Relaxed point defects in Y5Cu2Ni10 (Imm2)

Each is one defect in a periodic cell, named by the atoms that it adds and removes. Nearby atoms may have rearranged, and its site needn't be the most stable one. Unless it was free, the lattice is the bulk crystal's, which may come from another functional.

One interstitial He atom (Cu6HeNi30Y15), relaxed in PBEsol with the lattice free:
52
Lattice="5.0434 0 13.9523 2.5143 7.3991 17.4431 -15.1301 -14.7981 -41.8569" pbc="T T T"
Ni -12.612 -13.563 -33.703
Ni -11.407 -12.21 -28.65
Y -10.103 -9.917 -27.714
Cu -12.616 -8.658 -26.781
Y -10.086 -12.789 -26.27
Ni -11.3 -9.992 -25.161
Ni -10.091 -11.091 -23.389
Ni -10.087 -8.642 -23.231
Ni -8.77 -12.219 -21.674
Ni -11.269 -7.399 -21.405
Ni -8.91 -7.399 -21.423
Ni -7.562 -11.113 -19.895
Cu -7.568 -8.649 -19.785
Y -10.091 -7.399 -18.607
Ni -8.888 -9.979 -18.187
Y -7.574 -9.332 -15.878
Y -7.574 -5.467 -15.878
Ni -8.918 -7.399 -14.436
Ni -6.22 -7.399 -14.442
Y -5.06 -4.881 -13.762
Ni -7.574 -3.684 -12.914
Cu -7.572 -6.14 -12.828
Y -4.991 -7.399 -11.635
Ni -6.257 -4.806 -11.209
Ni -5.048 -3.707 -9.437
Ni -5.044 -6.157 -9.279
Ni -6.371 -2.585 -7.724
Ni -3.727 -2.58 -7.722
Y -5.03 -4.869 -6.777
Ni -2.518 -3.685 -5.942
Cu -2.525 -6.149 -5.833
Y -5.047 -1.939 -5.404
Ni -3.844 -4.819 -4.235
Y -2.523 -2.529 -3.3
Y -2.574 0 -1.176
Ni -3.731 -2.577 -0.745
Ni -1.32 -2.588 -0.746
He -0.004 0 0.22
Ni -2.529 -1.239 1.185
Ni -2.529 1.239 1.185
Y 0 -2.01 1.635
Ni -1.344 0 3.011
Cu 0.004 -1.25 4.638
Cu 0.004 1.25 4.638
Ni -1.328 2.585 6.228
Ni 2.518 -1.235 8.154
Y -0.004 1.939 8.549
Ni 1.335 0 9.98
Y 2.52 2.529 10.653
Ni 1.312 2.577 13.207
Ni 2.513 3.684 14.991
Y 5.057 4.869 21.128
